Relaxed surfaces of Li3O8Zr12N8 (P2/m)

Miller indices refer to the conventional cell with roughly a = 5.6 Å, b = 3.2 Å, c = 20.7 Å, beta = 95.2°. A slab's termination, or an adsorbate's site, needn't be the most stable one. Unless it was free, the lattice is the bulk crystal's, which may come from another functional.

A (001) slab with OH added as an adsorbate (1 H, 12 Li, 32 N, 33 O and 48 Zr atoms), relaxed in RPBE with the first 66 atoms held:
126
Lattice="5.6156 6.4974 0 -5.6156 6.4974 0 0 0 35.9856" pbc="T T F"
Li -5.452 6.497 6.695
Li 0.164 6.497 6.695
O 1.049 1.534 7.697
O 1.049 4.963 7.697
O -1.587 6.497 7.701
O 4.029 6.497 7.701
O 1.049 8.032 7.697
O 1.049 11.46 7.697
O -1.721 3.249 7.81
O -1.721 9.746 7.81
Zr 2.006 3.249 8.761
Zr 2.006 9.746 8.761
Zr -0.789 1.638 8.89
Zr -0.789 4.86 8.89
Zr -3.532 6.497 8.887
Zr 2.084 6.497 8.887
Zr -0.789 8.135 8.89
Zr -0.789 11.357 8.89
N 0.191 3.249 10.116
N -2.668 4.844 10.109
N 2.948 4.844 10.109
N -5.443 6.497 10.128
N 0.173 6.497 10.128
N -2.668 8.151 10.109
N 2.948 8.151 10.109
N 0.191 9.746 10.116
Zr 1.105 1.622 11.529
Zr -1.721 3.249 11.505
Zr 1.105 4.876 11.529
Zr -1.713 6.497 11.544
Zr 3.903 6.497 11.544
Zr 1.105 8.119 11.529
Zr -1.721 9.746 11.505
Zr 1.105 11.373 11.529
N -0.771 1.639 12.903
N 2.029 3.249 12.91
N -0.771 4.858 12.903
N -3.588 6.497 12.892
N 2.028 6.497 12.892
N -0.771 8.136 12.903
N 2.029 9.746 12.91
N -0.771 11.356 12.903
Zr 0.157 3.249 14.135
Zr -2.649 4.887 14.124
Zr 2.966 4.887 14.124
Zr -5.452 6.497 14.123
Zr 0.164 6.497 14.123
Zr -2.649 8.108 14.124
Zr 2.966 8.108 14.124
Zr 0.157 9.746 14.135
O 1.094 1.634 15.4
O -1.705 3.249 15.391
O 1.094 4.863 15.4
O -1.712 6.497 15.409
O 3.904 6.497 15.409
O 1.094 8.131 15.4
O -1.705 9.746 15.391
O 1.094 11.361 15.4
Li -0.769 1.624 16.743
Li 2.025 3.249 16.734
Li -0.769 4.873 16.743
Li -0.769 8.122 16.743
Li 2.025 9.746 16.734
Li -0.769 11.37 16.743
Li -3.562 6.497 16.751
Li 2.053 6.497 16.751
O 0.186 3.244 18.07
O -2.644 4.884 18.094
O 2.998 4.876 18.088
O -5.438 6.497 18.116
O 0.195 6.497 18.082
O -2.644 8.111 18.094
O 2.998 8.118 18.088
O 0.186 9.75 18.07
Zr 3.909 6.497 19.347
Zr 1.117 1.639 19.371
Zr -1.67 3.259 19.359
Zr 1.109 4.858 19.362
Zr -1.661 6.497 19.362
Zr 1.109 8.136 19.362
Zr -1.67 9.735 19.359
Zr 1.117 11.356 19.371
N -0.752 1.601 20.594
N 2.052 3.249 20.6
N -0.788 4.902 20.599
N -3.565 6.497 20.581
N 2.088 6.497 20.573
N -0.788 8.092 20.599
N 2.052 9.746 20.6
N -0.752 11.393 20.594
Zr 0.14 3.29 21.912
Zr 0.225 6.497 21.914
Zr 0.14 9.705 21.912
Zr -2.652 4.905 22.009
Zr 3.003 4.858 21.989
Zr -5.412 6.497 22.005
Zr -2.652 8.09 22.009
Zr 3.003 8.137 21.989
N 1.111 1.67 23.309
N -1.665 6.497 23.346
N 1.111 11.325 23.309
N -1.7 3.254 23.364
N 1.139 4.904 23.392
N 3.871 6.497 23.374
N 1.139 8.091 23.392
N -1.7 9.741 23.364
Zr -0.694 1.61 24.535
Zr -0.694 11.385 24.535
Zr 1.988 3.214 24.572
Zr -0.76 4.904 24.563
Zr -0.76 8.091 24.563
Zr 1.988 9.781 24.572
Zr 2.106 6.497 24.805
O 0.195 6.497 25.685
O 0.086 3.233 25.773
O 3.037 4.81 25.769
O -5.373 6.497 25.827
O 3.037 8.185 25.769
O 0.086 9.762 25.773
O -2.554 4.743 25.974
O -2.554 8.252 25.974
Zr -3.5 6.497 26.427
Li -1.63 3.138 26.786
Li -1.63 9.857 26.786
O -3.532 6.497 28.415
H -4.251 6.497 29.059

A (001) slab with OH added as an adsorbate (1 H, 12 Li, 32 N, 33 O and 48 Zr atoms), relaxed in RPBE with the first 66 atoms held:
126
Lattice="5.6156 6.4974 0 -5.6156 6.4974 0 0 0 35.9856" pbc="T T F"
Li -5.452 6.497 6.695
Li 0.164 6.497 6.695
O 1.049 1.534 7.697
O 1.049 4.963 7.697
O -1.587 6.497 7.701
O 4.029 6.497 7.701
O 1.049 8.032 7.697
O 1.049 11.46 7.697
O -1.721 3.249 7.81
O -1.721 9.746 7.81
Zr 2.006 3.249 8.761
Zr 2.006 9.746 8.761
Zr -0.789 1.638 8.89
Zr -0.789 4.86 8.89
Zr -3.532 6.497 8.887
Zr 2.084 6.497 8.887
Zr -0.789 8.135 8.89
Zr -0.789 11.357 8.89
N 0.191 3.249 10.116
N -2.668 4.844 10.109
N 2.948 4.844 10.109
N -5.443 6.497 10.128
N 0.173 6.497 10.128
N -2.668 8.151 10.109
N 2.948 8.151 10.109
N 0.191 9.746 10.116
Zr 1.105 1.622 11.529
Zr -1.721 3.249 11.505
Zr 1.105 4.876 11.529
Zr -1.713 6.497 11.544
Zr 3.903 6.497 11.544
Zr 1.105 8.119 11.529
Zr -1.721 9.746 11.505
Zr 1.105 11.373 11.529
N -0.771 1.639 12.903
N 2.029 3.249 12.91
N -0.771 4.858 12.903
N -3.588 6.497 12.892
N 2.028 6.497 12.892
N -0.771 8.136 12.903
N 2.029 9.746 12.91
N -0.771 11.356 12.903
Zr 0.157 3.249 14.135
Zr -2.649 4.887 14.124
Zr 2.966 4.887 14.124
Zr -5.452 6.497 14.123
Zr 0.164 6.497 14.123
Zr -2.649 8.108 14.124
Zr 2.966 8.108 14.124
Zr 0.157 9.746 14.135
O 1.094 1.634 15.4
O -1.705 3.249 15.391
O 1.094 4.863 15.4
O -1.712 6.497 15.409
O 3.904 6.497 15.409
O 1.094 8.131 15.4
O -1.705 9.746 15.391
O 1.094 11.361 15.4
Li -0.769 1.624 16.743
Li 2.025 3.249 16.734
Li -0.769 4.873 16.743
Li -0.769 8.122 16.743
Li 2.025 9.746 16.734
Li -0.769 11.37 16.743
Li -3.562 6.497 16.751
Li 2.053 6.497 16.751
O 0.161 3.254 18.09
O -2.637 4.871 18.082
O 2.965 4.874 18.091
O -5.465 6.497 18.066
O 0.175 6.497 18.107
O -2.637 8.124 18.082
O 2.965 8.121 18.091
O 0.161 9.741 18.09
Zr 1.116 1.6 19.362
Zr -1.705 3.25 19.363
Zr 1.102 4.856 19.359
Zr -1.718 6.497 19.368
Zr 3.927 6.497 19.359
Zr 1.102 8.139 19.359
Zr -1.705 9.745 19.363
Zr 1.116 11.395 19.362
N -0.779 1.633 20.584
N 2.032 3.261 20.586
N -0.768 4.881 20.586
N -3.579 6.497 20.619
N 2.027 6.497 20.556
N -0.768 8.114 20.586
N 2.032 9.733 20.586
N -0.779 11.362 20.584
Zr -2.649 4.865 21.935
Zr -5.462 6.497 21.948
Zr -2.649 8.13 21.935
Zr 0.155 3.247 21.953
Zr 2.964 4.887 21.967
Zr 0.167 6.497 21.967
Zr 2.964 8.107 21.967
Zr 0.155 9.748 21.953
N 1.106 1.605 23.38
N -1.712 3.265 23.375
N 1.071 4.854 23.366
N -1.723 6.497 23.39
N 3.927 6.497 23.363
N 1.071 8.141 23.366
N -1.712 9.73 23.375
N 1.106 11.389 23.38
Zr -0.789 1.618 24.63
Zr 2.019 3.258 24.631
Zr 2.022 6.497 24.569
Zr 2.019 9.737 24.631
Zr -0.789 11.377 24.63
Zr -0.771 4.871 24.69
Zr -3.596 6.497 24.713
Zr -0.771 8.124 24.69
O 0.153 3.245 25.683
O -2.654 4.865 25.676
O -5.468 6.497 25.687
O 0.152 6.497 25.679
O -2.654 8.129 25.676
O 0.153 9.75 25.683
O 2.963 4.864 25.778
O 2.963 8.13 25.778
Li 2.91 5.082 27.643
Li 2.91 7.912 27.643
O 2.885 6.497 28.723
H 2.834 6.497 29.685

A (001) slab with H2O added as an adsorbate (2 H, 12 Li, 32 N, 33 O and 48 Zr atoms), relaxed in RPBE with the first 66 atoms held:
127
Lattice="5.6156 6.4974 0 -5.6156 6.4974 0 0 0 35.9856" pbc="T T F"
Li -5.452 6.497 6.695
Li 0.164 6.497 6.695
O 1.049 1.534 7.697
O 1.049 4.963 7.697
O -1.587 6.497 7.701
O 4.029 6.497 7.701
O 1.049 8.032 7.697
O 1.049 11.46 7.697
O -1.721 3.249 7.81
O -1.721 9.746 7.81
Zr 2.006 3.249 8.761
Zr 2.006 9.746 8.761
Zr -0.789 1.638 8.89
Zr -0.789 4.86 8.89
Zr -3.532 6.497 8.887
Zr 2.084 6.497 8.887
Zr -0.789 8.135 8.89
Zr -0.789 11.357 8.89
N 0.191 3.249 10.116
N -2.668 4.844 10.109
N 2.948 4.844 10.109
N -5.443 6.497 10.128
N 0.173 6.497 10.128
N -2.668 8.151 10.109
N 2.948 8.151 10.109
N 0.191 9.746 10.116
Zr 1.105 1.622 11.529
Zr -1.721 3.249 11.505
Zr 1.105 4.876 11.529
Zr -1.713 6.497 11.544
Zr 3.903 6.497 11.544
Zr 1.105 8.119 11.529
Zr -1.721 9.746 11.505
Zr 1.105 11.373 11.529
N -0.771 1.639 12.903
N 2.029 3.249 12.91
N -0.771 4.858 12.903
N -3.588 6.497 12.892
N 2.028 6.497 12.892
N -0.771 8.136 12.903
N 2.029 9.746 12.91
N -0.771 11.356 12.903
Zr 0.157 3.249 14.135
Zr -2.649 4.887 14.124
Zr 2.966 4.887 14.124
Zr -5.452 6.497 14.123
Zr 0.164 6.497 14.123
Zr -2.649 8.108 14.124
Zr 2.966 8.108 14.124
Zr 0.157 9.746 14.135
O 1.094 1.634 15.4
O -1.705 3.249 15.391
O 1.094 4.863 15.4
O -1.712 6.497 15.409
O 3.904 6.497 15.409
O 1.094 8.131 15.4
O -1.705 9.746 15.391
O 1.094 11.361 15.4
Li -0.769 1.624 16.743
Li 2.025 3.249 16.734
Li -0.769 4.873 16.743
Li -0.769 8.122 16.743
Li 2.025 9.746 16.734
Li -0.769 11.37 16.743
Li -3.562 6.497 16.751
Li 2.053 6.497 16.751
O 0.175 3.247 18.049
O -2.648 4.885 18.074
O 2.996 4.882 18.096
O -5.455 6.489 18.095
O 0.168 6.506 18.101
O -2.62 8.113 18.093
O 2.966 8.107 18.082
O 0.174 9.744 18.097
Zr 1.11 1.655 19.364
Zr -1.672 3.254 19.367
Zr 1.106 4.837 19.365
Zr -1.691 6.469 19.355
Zr 3.926 6.524 19.351
Zr 1.118 8.127 19.361
Zr -1.724 9.744 19.358
Zr 1.124 11.371 19.36
N -0.776 1.597 20.607
N 2.066 3.251 20.624
N -0.767 4.906 20.615
N -3.572 6.499 20.584
N 2.046 6.499 20.577
N -0.763 8.122 20.58
N 2.024 9.742 20.583
N -0.768 11.367 20.571
Zr 0.166 3.248 21.904
Zr -2.648 4.861 21.956
Zr 2.972 4.882 21.968
Zr -5.441 6.496 21.979
Zr 0.18 6.502 21.995
Zr -2.642 8.113 21.961
Zr 2.962 8.133 21.975
Zr 0.171 9.745 21.995
N 1.125 1.624 23.388
N -1.684 3.255 23.363
N 1.124 4.876 23.395
N -1.726 6.498 23.379
N 3.879 6.514 23.363
N 1.112 8.08 23.376
N -1.747 9.729 23.368
N 1.135 11.409 23.352
Zr -0.765 1.599 24.606
Zr -0.762 4.896 24.61
Zr -0.748 8.138 24.635
Zr 1.974 9.745 24.599
Zr -0.753 11.377 24.554
Zr 2.008 3.256 24.656
Zr -3.565 6.454 24.713
Zr 2.064 6.534 24.727
O -5.444 6.492 25.678
O 0.17 6.5 25.693
O 0.06 3.248 25.78
O -2.583 4.787 25.807
O 3.029 4.816 25.788
O -2.652 8.13 25.763
O 3.036 8.219 25.813
O 0.052 9.786 25.814
Li -1.709 3.245 26.793
Li -1.431 10.241 27.076
H -2.411 8.344 27.478
O -2.079 8.837 28.288
H -1.454 8.227 28.708

A (001) slab (12 Li, 32 N, 32 O and 48 Zr atoms), relaxed in RPBE with the first 66 atoms held:
124
Lattice="5.6156 6.4974 0 -5.6156 6.4974 0 0 0 35.9856" pbc="T T F"
Li -5.452 6.497 6.695
Li 0.164 6.497 6.695
O 1.049 1.534 7.697
O 1.049 4.963 7.697
O -1.587 6.497 7.701
O 4.029 6.497 7.701
O 1.049 8.032 7.697
O 1.049 11.46 7.697
O -1.721 3.249 7.81
O -1.721 9.746 7.81
Zr 2.006 3.249 8.761
Zr 2.006 9.746 8.761
Zr -0.789 1.638 8.89
Zr -0.789 4.86 8.89
Zr -3.532 6.497 8.887
Zr 2.084 6.497 8.887
Zr -0.789 8.135 8.89
Zr -0.789 11.357 8.89
N 0.191 3.249 10.116
N -2.668 4.844 10.109
N 2.948 4.844 10.109
N -5.443 6.497 10.128
N 0.173 6.497 10.128
N -2.668 8.151 10.109
N 2.948 8.151 10.109
N 0.191 9.746 10.116
Zr 1.105 1.622 11.529
Zr -1.721 3.249 11.505
Zr 1.105 4.876 11.529
Zr -1.713 6.497 11.544
Zr 3.903 6.497 11.544
Zr 1.105 8.119 11.529
Zr -1.721 9.746 11.505
Zr 1.105 11.373 11.529
N -0.771 1.639 12.903
N 2.029 3.249 12.91
N -0.771 4.858 12.903
N -3.588 6.497 12.892
N 2.028 6.497 12.892
N -0.771 8.136 12.903
N 2.029 9.746 12.91
N -0.771 11.356 12.903
Zr 0.157 3.249 14.135
Zr -2.649 4.887 14.124
Zr 2.966 4.887 14.124
Zr -5.452 6.497 14.123
Zr 0.164 6.497 14.123
Zr -2.649 8.108 14.124
Zr 2.966 8.108 14.124
Zr 0.157 9.746 14.135
O 1.094 1.634 15.4
O -1.705 3.249 15.391
O 1.094 4.863 15.4
O -1.712 6.497 15.409
O 3.904 6.497 15.409
O 1.094 8.131 15.4
O -1.705 9.746 15.391
O 1.094 11.361 15.4
Li -0.769 1.624 16.743
Li 2.025 3.249 16.734
Li -0.769 4.873 16.743
Li -0.769 8.122 16.743
Li 2.025 9.746 16.734
Li -0.769 11.37 16.743
Li -3.562 6.497 16.751
Li 2.053 6.497 16.751
O 0.174 3.255 18.05
O -2.643 4.895 18.081
O 2.996 4.892 18.092
O -5.451 6.496 18.096
O 0.167 6.513 18.099
O -2.619 8.118 18.089
O 2.972 8.115 18.083
O 0.179 9.754 18.097
Zr 1.115 1.666 19.363
Zr -1.673 3.259 19.367
Zr 1.112 4.844 19.362
Zr -1.687 6.486 19.352
Zr 3.931 6.524 19.351
Zr 1.123 8.135 19.361
Zr -1.721 9.753 19.359
Zr 1.123 11.376 19.362
N -0.772 1.602 20.604
N 2.067 3.259 20.624
N -0.769 4.912 20.608
N -3.569 6.503 20.581
N 2.048 6.508 20.576
N -0.759 8.129 20.58
N 2.033 9.753 20.586
N -0.761 11.38 20.578
Zr 0.17 3.256 21.904
Zr -2.648 4.871 21.968
Zr 2.977 4.891 21.958
Zr -5.434 6.504 21.993
Zr 0.182 6.509 21.992
Zr -2.639 8.122 21.954
Zr 2.966 8.14 21.975
Zr 0.177 9.756 21.982
N 1.127 1.622 23.382
N -1.686 3.26 23.361
N 1.124 4.893 23.381
N -1.73 6.505 23.374
N 3.886 6.507 23.372
N 1.128 8.087 23.371
N -1.729 9.753 23.36
N 1.131 11.424 23.373
Zr -0.766 1.614 24.604
Zr 1.992 3.258 24.617
Zr -0.762 4.901 24.606
Zr -0.739 8.128 24.605
Zr 1.974 9.754 24.601
Zr -0.744 11.386 24.604
Zr -3.546 6.485 24.735
Zr 2.072 6.53 24.73
O -5.433 6.511 25.681
O 0.179 6.502 25.679
O 0.058 3.258 25.779
O -2.581 4.795 25.807
O 3.015 4.79 25.785
O -2.601 8.222 25.784
O 3.034 8.221 25.809
O 0.03 9.757 25.819
Li -1.713 3.258 26.796
Li -1.704 9.754 26.803
